Relaxed crystal structures

Hf4Co2In3Ga2 (P2/m), relaxed in r2SCAN:
{"group": "P2/m", "cell": {"a": 7.337, "b": 3.194, "c": 8.757, "beta": 92.41}, "sites": [["Hf", "2m", 0.2993, 0, 0.5722], ["Hf", "2m", 0.332, 0, 0.1366], ["Co", "2n", 0.4282, 0.5, 0.3605], ["In", "1b", 0, 0.5, 0], ["In", "2n", 0.0494, 0.5, 0.332], ["Ga", "2n", 0.3451, 0.5, 0.8563]]}

Cu2HfSn (P63/mmc), relaxed in r2SCAN:
{"group": "P6_3/mmc", "cell": {"a": 4.273, "c": 8.384}, "sites": [["Cu", "4f", "1/3", "2/3", 0.6032], ["Hf", "2c", "1/3", "2/3", 0.25], ["Sn", "2a", 0, 0, 0]]}

Cu2HfSn (Fm-3m), relaxed in r2SCAN:
{"group": "Fm-3m", "cell": {"a": 6.373}, "sites": [["Hf", "4a", 0, 0, 0], ["Sn", "4b", 0.5, 0.5, 0.5], ["Cu", "8c", 0.25, 0.25, 0.25]]}

Cu2HfAl (Fm-3m), relaxed in r2SCAN:
{"group": "Fm-3m", "cell": {"a": 6.16}, "sites": [["Hf", "4a", 0, 0, 0], ["Al", "4b", 0.5, 0.5, 0.5], ["Cu", "8c", 0.25, 0.25, 0.25]]}

HfVTc (Imma), relaxed in r2SCAN:
{"group": "Imma", "cell": {"a": 5.21, "b": 5.198, "c": 7.258}, "sites": [["Hf", "4e", 0, 0.25, 0.626], ["V", "4c", 0.25, 0.25, 0.25], ["Tc", "4a", 0, 0, 0]]}

Hf4Co2In3Ga2 (C2/m), relaxed in r2SCAN:
{"group": "C2/m", "cell": {"a": 14.991, "b": 4.13, "c": 6.906, "beta": 107.69}, "sites": [["Hf", "4i", 0.3497, 0, 0.0775], ["Hf", "4i", 0.5971, 0, 0.4261], ["Co", "4i", 0.2093, 0, 0.6258], ["In", "2a", 0, 0, 0], ["Ga", "4i", 0.0593, 0, 0.6681], ["In", "4i", 0.1936, 0, 0.2451]]}
